Relaxed structures: InAs/Zn0.5Cd0.5S0.1875Se0.375Te0.4375 on InAs(110)

Each layer is strained to the substrate's lattice, and an alloy is one quasirandom cell.

Bulk Zn0.5Cd0.5S0.1875Se0.375Te0.4375, strained in its (110) plane (8 Cd, 3 S, 6 Se, 7 Te and 8 Zn atoms), relaxed in r2SCAN+rVV10:
32
Lattice="8.6069 0 0 0 12.172 0 0 0 8.4298" pbc="T T T"
Se 2.288 4.498 0.923
S 6.434 10.855 0.902
Zn 8.459 12.089 0.928
S 6.313 4.628 1.019
Zn 4.346 5.949 0.99
Cd 8.578 5.947 0.999
Te 2.165 10.752 1.037
Zn 4.442 12.148 1.01
Cd 2.3 2.852 3.017
Te 4.267 7.636 3.042
Te 8.528 1.397 3.064
Cd 6.298 3.08 3.061
Te 0.041 7.778 3.141
Cd 6.404 9.473 3.131
Se 4.387 1.228 3.166
Zn 2.206 9.251 3.213
Se 6.439 4.463 5.297
Cd 8.539 6.044 5.31
Cd 4.36 6.065 5.323
Se 2.292 10.647 5.278
Zn 4.347 12.092 5.333
Te 2.16 4.347 5.381
S 6.315 10.767 5.411
Cd 8.585 12.052 5.412
Zn 2.205 9.235 7.314
Se 4.244 1.38 7.395
Te 8.543 7.903 7.385
Zn 6.393 9.475 7.399
Se 0.065 1.518 7.511
Zn 2.208 2.816 7.518
Cd 6.403 2.962 7.474
Te 4.368 7.768 7.494

A superlattice of the two layers (32 As, 16 Cd, 32 In, 6 S, 12 Se, 14 Te and 16 Zn atoms), relaxed in r2SCAN:
128
Lattice="8.6069 0 0 0 12.172 0 0 0 34.0734" pbc="T T T"
As 2.165 4.465 0.987
As 2.15 10.653 1.003
As 6.461 10.699 0.995
As 6.461 4.552 1.079
In 4.291 12.15 1.145
In 0.031 6.014 1.187
In 4.288 6.003 1.233
In 0.019 12.155 1.213
In 6.461 9.156 3.145
As 4.303 1.575 3.233
In 2.155 3.106 3.238
In 2.155 9.171 3.182
As 0.009 1.577 3.287
In 6.461 3.09 3.254
As 0.014 7.63 3.253
As 4.3 7.639 3.276
As 6.459 10.656 5.341
In 0 0.016 5.404
In 4.313 0.021 5.371
As 2.158 4.605 5.403
As 6.459 4.599 5.413
In 0.002 6.124 5.413
In 4.311 6.126 5.429
As 2.157 10.671 5.361
As 4.311 1.537 7.537
In 2.159 3.061 7.541
As 0.002 7.651 7.549
In 2.158 9.166 7.527
In 6.457 9.173 7.527
As 0.002 1.544 7.551
In 6.457 3.067 7.555
As 4.31 7.648 7.567
In 0.004 0.027 9.703
In 4.307 0.033 9.707
As 2.156 4.587 9.694
As 6.459 4.587 9.708
In 0.004 6.111 9.682
In 4.307 6.112 9.704
As 2.157 10.684 9.683
As 6.457 10.681 9.696
As 0.009 7.641 11.822
As 4.299 7.642 11.846
In 2.154 9.178 11.843
As 0.01 1.541 11.855
As 4.299 1.542 11.874
In 2.154 3.077 11.856
In 6.458 3.052 11.854
In 6.458 9.157 11.853
In 0.001 0.056 14.034
As 2.152 4.584 14.022
As 6.456 4.592 13.991
In 4.311 6.119 13.99
In 8.602 6.124 13.969
As 2.156 10.684 14.01
As 6.455 10.696 14.007
In 4.306 0.047 14.056
In 2.169 2.959 16.107
In 6.426 3.038 16.105
As 8.575 7.617 16.115
In 2.174 9.02 16.058
In 6.429 9.133 16.119
As 8.572 1.516 16.225
As 4.335 7.541 16.191
As 4.33 1.475 16.28
Zn 4.379 6.003 18.069
Cd 8.551 5.981 18.138
Zn 8.409 12.094 18.053
Se 2.29 4.581 18.224
S 6.313 4.594 18.187
S 6.425 10.774 18.161
Zn 4.461 12.155 18.212
Te 2.147 10.755 18.294
Te 8.525 1.353 20.239
Cd 2.301 2.806 20.224
Cd 6.295 3.036 20.239
Te 4.274 7.634 20.188
Te 0.04 7.766 20.327
Se 4.385 1.183 20.402
Cd 6.405 9.45 20.417
Zn 2.205 9.231 20.458
Se 6.434 4.442 22.461
Cd 8.54 6.018 22.487
Cd 4.357 6.053 22.467
Se 2.291 10.623 22.513
Te 2.162 4.324 22.575
Cd 8.589 12.043 22.611
Zn 4.341 12.079 22.57
S 6.316 10.764 22.654
Zn 2.202 9.19 24.534
Se 4.24 1.373 24.61
Te 8.538 7.863 24.583
Zn 6.394 9.446 24.616
Se 0.067 1.507 24.709
Zn 2.206 2.812 24.722
Cd 6.405 2.953 24.65
Te 4.371 7.731 24.669
S 6.434 10.838 26.53
Se 2.284 4.484 26.558
S 6.309 4.612 26.63
Zn 4.341 5.935 26.608
Cd 8.572 5.932 26.644
Zn 4.436 12.128 26.637
Zn 8.461 12.077 26.554
Te 2.16 10.723 26.673
Cd 2.296 2.828 28.643
Te 8.523 1.377 28.697
Cd 6.297 3.066 28.669
Te 4.261 7.609 28.673
Cd 6.4 9.437 28.736
Se 4.386 1.209 28.779
Te 0.036 7.747 28.804
Zn 2.199 9.223 28.85
Se 6.429 4.441 30.906
Se 2.284 10.611 30.911
Zn 4.339 12.054 30.921
Te 2.163 4.33 30.999
Cd 4.353 6.044 30.968
Cd 8.539 6.001 30.97
S 6.314 10.729 31.005
Cd 8.585 12.005 31.029
Se 4.213 1.398 32.928
Zn 2.165 9.325 33.036
Zn 6.409 9.441 32.992
Se 0.103 1.502 33.105
Cd 6.421 2.945 33.1
Te 4.323 7.809 33.108
Te 8.566 7.848 33.065
Zn 2.197 2.877 33.183
